Relaxed structures: F-43m BAs(110) on I4mm BaSrTi2O6(100) [perovskite (110)]

3 cells of BAs(110) on 1 of BaSrTi2O6(100), with [1-1-2] along [010]; the film is strained by −4.2% and −4.7% in the plane and +1.7% along its normal. The learned potential PET-MAD placed the film on the substrate, for up to three pairs of terminations. DFT then relaxed up to 6 Å on each side of the interface, with the rest of the substrate held and the rest of the film rigid, and the same atoms of each slab alone.

The interface (42 As, 42 B, 7 Ba, 42 O, 7 Sr and 14 Ti atoms), relaxed in r2SCAN+rVV10:
154
Lattice="5.5771 0 0 0 7.928 0 0 0 57.6" pbc="T T F"
O 1.207 2.054 7.257
O 4.337 5.779 7.256
Ba 5.574 7.88 8.179
O 2.77 7.865 8.302
Ti 2.512 1.963 8.418
O 2.804 3.895 8.416
Sr 5.548 3.917 8.428
Ti 3.041 5.895 8.425
O 4.341 1.905 9.632
O 1.213 5.858 9.611
O 1.497 1.866 9.907
O 4.062 5.955 9.912
Ti 5.515 1.982 11.142
O 5.566 3.871 11.138
Ti 0.052 5.98 11.139
O 0.016 7.843 11.15
Ba 2.774 3.931 11.183
Sr 2.796 7.917 11.174
O 1.398 1.908 12.545
O 4.179 1.908 12.545
O 1.391 5.872 12.552
O 4.186 5.872 12.552
Ti 2.788 1.984 13.943
O 2.788 3.88 13.943
Sr 0 3.954 13.943
Ti 2.788 5.948 13.943
O 2.788 7.844 13.943
Ba 0 7.895 13.943
O 1.398 1.908 15.34
O 4.179 1.908 15.34
O 1.391 5.872 15.333
O 4.186 5.872 15.333
Ti 0 1.984 16.731
O 0 3.88 16.731
Ba 2.788 3.931 16.731
Ti 0 5.948 16.731
O 0 7.844 16.731
Sr 2.788 7.918 16.731
O 1.398 1.908 18.122
O 4.179 1.908 18.122
O 1.391 5.872 18.129
O 4.186 5.872 18.129
Ti 2.788 1.984 19.52
O 2.788 3.88 19.52
Sr 0 3.954 19.52
Ti 2.788 5.948 19.52
O 2.788 7.844 19.52
Ba 0 7.895 19.52
O 4.193 1.909 20.924
O 1.373 5.878 20.923
O 1.423 1.889 20.977
O 4.163 5.892 20.962
Sr 2.781 0.018 22.307
Ti 0.022 1.974 22.318
O 0.005 3.872 22.313
Ba 2.798 3.922 22.251
Ti 5.551 5.977 22.278
O 5.569 7.845 22.347
O 4.145 1.883 23.684
O 1.404 5.894 23.685
O 1.275 1.913 23.847
O 4.306 5.852 23.828
O 2.77 3.89 24.883
Ti 2.717 5.926 24.933
O 2.789 7.831 24.949
Ti 2.877 2.048 25.016
Sr 0.079 3.963 24.996
Ba 5.538 7.861 25.351
O 4.001 2.251 26.483
O 1.668 5.637 26.483
B 4.448 2.937 27.649
As 4.349 5.038 27.609
As 0.885 2.429 27.665
B 2.406 5.719 27.728
As 2.741 7.72 27.866
B 0.981 0.559 28.249
B 5.251 5.615 29.425
As 3.572 2.394 29.502
B 1.666 3.011 29.514
As 1.589 5.009 29.472
B 3.5 0.416 29.638
As 5.358 7.624 29.569
As 0.732 2.361 31.23
B 4.422 3.025 31.237
As 4.414 5.013 31.216
B 2.509 5.645 31.216
B 0.696 0.362 31.282
As 2.575 7.642 31.28
B 3.473 0.36 32.962
As 3.503 2.36 32.961
B 1.614 3.002 32.962
As 1.644 5.003 32.961
B 5.332 5.645 32.962
As 5.362 7.645 32.961
B 0.685 0.36 34.681
As 0.714 2.36 34.68
B 4.403 3.002 34.681
As 4.432 5.003 34.68
B 2.544 5.645 34.681
As 2.573 7.645 34.68
B 3.473 0.36 36.399
As 3.503 2.36 36.398
B 1.614 3.002 36.399
As 1.644 5.003 36.398
B 5.332 5.645 36.399
As 5.362 7.645 36.398
B 0.685 0.36 38.118
As 0.714 2.36 38.117
B 4.403 3.002 38.118
As 4.432 5.003 38.117
B 2.544 5.645 38.118
As 2.573 7.645 38.117
B 3.473 0.36 39.836
As 3.503 2.36 39.835
B 1.614 3.002 39.836
As 1.644 5.003 39.835
B 5.332 5.645 39.836
As 5.362 7.645 39.835
B 0.685 0.36 41.555
As 0.714 2.36 41.554
B 4.403 3.002 41.555
As 4.432 5.003 41.554
B 2.544 5.645 41.555
As 2.573 7.645 41.554
B 3.473 0.36 43.273
As 3.503 2.36 43.272
B 1.614 3.002 43.273
As 1.644 5.003 43.272
B 5.332 5.645 43.273
As 5.362 7.645 43.272
B 0.685 0.36 44.991
As 0.714 2.36 44.991
B 4.403 3.002 44.991
As 4.432 5.003 44.991
B 2.544 5.645 44.991
As 2.573 7.645 44.991
B 3.471 0.362 46.687
As 3.504 2.366 46.718
B 1.612 3.005 46.687
As 1.645 5.009 46.718
B 5.33 5.648 46.687
As 5.364 7.652 46.718
As 0.719 2.368 48.42
As 4.437 5.011 48.42
As 2.578 7.653 48.42
B 0.688 0.368 48.462
B 4.406 3.01 48.462
B 2.547 5.653 48.462
B 3.736 0.537 49.801
B 1.877 3.18 49.801
B 0.018 5.823 49.801
As 3.622 2.437 50.388
As 1.763 5.079 50.388
As 5.481 7.722 50.388

The strained slab of F-43m BAs(110) alone (42 As and 42 B atoms), relaxed in r2SCAN+rVV10:
84
Lattice="5.5771 0 0 0 7.928 0 0 0 35.84" pbc="T T F"
As 0.827 2.483 6.49
As 4.545 5.126 6.491
As 2.686 7.769 6.491
B 0.936 0.583 7.079
B 4.655 3.225 7.079
B 2.795 5.868 7.079
B 3.456 0.403 8.435
B 1.597 3.046 8.435
B 5.315 5.688 8.435
As 3.488 2.403 8.467
As 1.629 5.046 8.467
As 5.347 7.688 8.467
B 0.667 0.401 10.203
As 0.698 2.401 10.168
B 4.385 3.044 10.203
As 4.416 5.044 10.168
B 2.526 5.687 10.203
As 2.557 7.687 10.168
B 3.45 0.397 11.903
As 3.48 2.398 11.902
B 1.591 3.04 11.903
As 1.621 5.04 11.902
B 5.31 5.683 11.903
As 5.339 7.683 11.902
B 0.662 0.397 13.622
As 0.692 2.398 13.621
B 4.38 3.04 13.622
As 4.41 5.04 13.621
B 2.521 5.683 13.622
As 2.55 7.683 13.621
B 3.45 0.397 15.34
As 3.48 2.398 15.34
B 1.591 3.04 15.34
As 1.621 5.04 15.34
B 5.31 5.683 15.34
As 5.339 7.683 15.34
B 0.662 0.397 17.059
As 0.692 2.398 17.058
B 4.38 3.04 17.059
As 4.41 5.04 17.058
B 2.521 5.683 17.059
As 2.55 7.683 17.058
B 3.45 0.397 18.777
As 3.48 2.398 18.776
B 1.591 3.04 18.777
As 1.621 5.04 18.776
B 5.31 5.683 18.777
As 5.339 7.683 18.776
B 0.662 0.397 20.496
As 0.692 2.398 20.495
B 4.38 3.04 20.496
As 4.41 5.04 20.495
B 2.521 5.683 20.496
As 2.55 7.683 20.495
B 3.45 0.397 22.214
As 3.48 2.398 22.213
B 1.591 3.04 22.214
As 1.621 5.04 22.213
B 5.31 5.683 22.214
As 5.339 7.683 22.213
B 0.662 0.397 23.933
As 0.692 2.398 23.932
B 4.38 3.04 23.933
As 4.41 5.04 23.932
B 2.521 5.683 23.933
As 2.55 7.683 23.932
B 3.448 0.4 25.628
B 1.589 3.043 25.628
B 5.307 5.685 25.628
As 3.482 2.404 25.66
As 1.623 5.047 25.66
As 5.341 7.689 25.66
B 0.665 0.405 27.403
As 0.696 2.406 27.361
B 4.383 3.048 27.403
As 4.414 5.048 27.361
B 2.524 5.691 27.403
As 2.555 7.691 27.361
B 3.714 0.575 28.743
B 1.855 3.218 28.743
B 5.573 5.86 28.743
As 3.599 2.474 29.33
As 1.74 5.117 29.33
As 5.459 7.76 29.33
